Relaxed structures from a DFT study of a free-standing (001) film of 6 cation layers cut from brookite (Pbca) TiO2; indexed on a 9.2 × 5.4 × 5.1 Å cell, at -2% biaxial strain, bare

They can include metastable forms, forms that only their symmetry keeps from distorting, and reference structures, such as a clean host or a free molecule. Many lattices were held, and may come from another functional. Learned potentials proposed many of the starting structures, and made any amorphous part.

A bulk crystal (TiO2), relaxed in r2SCAN+rVV10 with the lattice of the film's plane held:
{"group": "Pbca", "cell": {"a": 5.234, "b": 8.983, "c": 5.333}, "sites": [["O", "8c", 0.036, 0.2283, 0.3963], ["O", "8c", 0.1785, 0.0073, 0.1529], ["Ti", "8c", 0.1404, 0.6292, 0.3949]]}

A film (48 O and 24 Ti atoms), relaxed in r2SCAN+rVV10:
72
Lattice="5.3326 0 0 0 8.9835 0 0 0 29.7" pbc="T T F"
O 3.555 2.047 6.991
O 0.89 2.431 6.989
Ti 5.062 1.28 7.727
Ti 2.395 3.201 7.729
O 3.474 4.778 7.728
O 0.808 8.684 7.728
O 3.487 0.015 8.7
O 0.82 4.464 8.696
Ti 4.59 5.472 8.958
Ti 1.922 7.991 8.959
O 4.959 1.95 9.466
O 2.294 2.533 9.469
O 3.117 6.529 9.8
O 0.452 6.934 9.805
Ti 3.35 1.086 10.273
Ti 0.684 3.395 10.274
O 1.752 0.013 10.489
O 4.42 4.471 10.491
O 4.453 0.02 11.342
O 1.788 4.463 11.34
Ti 3.162 5.711 11.498
Ti 0.496 7.757 11.498
O 3.22 2.036 12.039
O 0.554 2.446 12.036
O 4.742 6.516 12.403
O 2.077 6.954 12.4
Ti 4.782 1.215 12.962
Ti 2.116 3.269 12.962
O 3.462 4.55 13.146
O 0.798 8.919 13.146
O 3.471 0.059 13.929
O 0.803 4.425 13.927
Ti 4.72 5.602 14.133
Ti 2.053 7.866 14.133
O 4.775 2.049 14.664
O 2.11 2.439 14.667
O 3.174 6.537 15.033
O 0.509 6.929 15.036
Ti 3.232 1.111 15.567
Ti 0.565 3.375 15.568
O 4.482 4.553 15.773
O 1.815 8.918 15.771
O 4.487 0.059 16.554
O 1.823 4.427 16.554
Ti 3.169 5.708 16.738
Ti 0.503 7.763 16.738
O 3.209 2.023 17.3
O 0.543 2.461 17.297
O 4.73 6.531 17.664
O 2.065 6.941 17.661
Ti 4.788 1.221 18.203
Ti 2.122 3.266 18.203
O 3.496 4.514 18.361
O 0.831 8.957 18.359
O 0.865 4.506 19.209
O 3.533 8.965 19.21
Ti 4.601 5.582 19.426
Ti 1.934 7.891 19.427
O 4.833 2.043 19.896
O 2.168 2.448 19.9
O 2.993 6.445 20.231
O 0.327 7.026 20.234
Ti 3.363 0.985 20.742
Ti 0.695 3.506 20.742
O 4.465 4.513 21.004
O 1.798 8.962 21
O 4.477 0.291 21.972
O 1.812 4.199 21.971
Ti 2.892 5.776 21.971
Ti 0.225 7.697 21.973
O 4.399 6.544 22.711
O 1.734 6.93 22.709

A film (48 O and 24 Ti atoms), relaxed in r2SCAN+rVV10:
72
Lattice="5.3326 0 0 0 8.9835 0 0 0 29.7" pbc="T T F"
O 0.687 1.65 7.008
O 3.353 2.814 7.007
Ti 4.373 1.52 7.755
Ti 1.707 2.946 7.754
O 3.511 6.18 7.918
O 0.844 7.272 7.916
O 3.36 0.106 8.296
O 0.695 4.361 8.293
Ti 5.112 6.005 8.768
Ti 2.443 7.445 8.768
O 4.624 2.093 9.459
O 1.957 2.375 9.459
O 1.519 6.408 10.135
O 4.189 7.04 10.139
Ti 3.156 1.071 10.418
Ti 0.49 3.397 10.418
O 4.52 4.652 10.354
O 1.856 8.796 10.357
O 4.594 0.159 11.229
O 1.928 4.308 11.232
Ti 3.222 5.761 11.372
Ti 0.552 7.689 11.368
O 3.103 1.945 12.05
O 0.438 2.519 12.047
O 4.828 6.532 12.459
O 2.162 6.917 12.456
Ti 4.768 1.098 12.941
Ti 2.102 3.366 12.942
O 3.491 4.582 13.045
O 0.823 8.864 13.043
O 3.491 0.032 13.903
O 0.826 4.433 13.904
Ti 4.719 5.634 14.113
Ti 2.052 7.813 14.112
O 4.813 2.014 14.64
O 2.148 2.453 14.644
O 3.199 6.523 15.025
O 0.534 6.922 15.028
Ti 3.226 1.12 15.539
Ti 0.56 3.344 15.54
O 4.487 4.525 15.747
O 1.821 8.924 15.746
O 4.495 0.047 16.538
O 1.829 4.416 16.54
Ti 3.181 5.677 16.735
Ti 0.516 7.772 16.734
O 3.219 2.014 17.276
O 0.554 2.447 17.273
O 4.751 6.516 17.649
O 2.085 6.934 17.645
Ti 4.794 1.209 18.18
Ti 2.128 3.254 18.181
O 3.509 4.499 18.347
O 0.844 8.949 18.345
O 0.879 4.494 19.192
O 3.547 8.953 19.192
Ti 4.621 5.575 19.407
Ti 1.954 7.876 19.408
O 4.843 2.034 19.873
O 2.178 2.434 19.878
O 3.008 6.432 20.214
O 0.343 7.016 20.217
Ti 3.377 0.975 20.724
Ti 0.709 3.493 20.725
O 4.482 4.503 20.988
O 1.815 8.949 20.984
O 4.494 0.283 21.952
O 1.828 4.185 21.952
Ti 2.908 5.762 21.954
Ti 0.242 7.687 21.955
O 4.413 6.537 22.693
O 1.748 6.915 22.692
